Relaxed point defects in HfTaNiCo5 (Immm)

Each is one defect in a periodic cell, named by the atoms that it adds and removes. Nearby atoms may have rearranged, and its site needn't be the most stable one. Unless it was free, the lattice is the bulk crystal's, which may come from another functional.

One interstitial H atom (Co30HHf6Ni6Ta6, net moment 20.8 μB), relaxed in r2SCAN with the lattice free:
49
Lattice="2.5754 7.7397 -3.6931 0 -15.4794 0 -0.0001 15.4794 -14.7726" pbc="T T T"
Co 1.335 6.431 -16.642
Co 1.335 9.043 -16.642
Co 1.318 11.611 -16.638
Co 1.323 14.189 -16.644
Co 1.323 16.765 -16.644
Co 1.318 19.343 -16.638
Co 0.03 2.572 -14.788
Hf 0.031 5.145 -14.792
Co 0.031 7.737 -14.785
Hf 0.031 10.33 -14.792
Co 0.03 12.903 -14.788
Hf 0.043 15.477 -14.796
Co 1.313 6.447 -12.951
Co 1.313 9.027 -12.951
Co 1.322 1.286 -12.942
Co 1.32 3.866 -12.944
Co 1.32 11.609 -12.944
Co 1.322 14.189 -12.942
Ni 0.03 -2.582 -11.099
Ta 0.046 -0.002 -11.09
Ni 0.03 2.577 -11.099
Ta 0.03 5.16 -11.1
Ni 0.031 7.737 -11.1
Ta 0.03 10.315 -11.1
Co 1.316 3.871 -9.252
Co 1.314 6.45 -9.25
Co 1.314 9.024 -9.25
Co 1.316 11.604 -9.252
Co 1.317 -1.296 -9.247
Co 1.317 1.291 -9.247
Hf 0.031 -5.162 -7.4
Co 0.031 -2.581 -7.403
Hf 0.018 -0.002 -7.411
Co 0.031 2.576 -7.403
Hf 0.031 5.157 -7.4
Co 0.031 7.737 -7.397
Co 1.32 -6.451 -5.554
Co 1.32 -3.875 -5.559
Co 1.302 -1.308 -5.563
Co 1.302 1.303 -5.563
Co 1.32 3.87 -5.559
Co 1.32 6.447 -5.554
Ta 0.031 -10.336 -3.716
Ni 0.031 -7.742 -3.727
Ta 0.031 -5.148 -3.716
Ni 0.032 -2.577 -3.714
Ta 0.016 -0.002 -3.706
Ni 0.032 2.572 -3.714
H 0.03 -7.742 -1.735
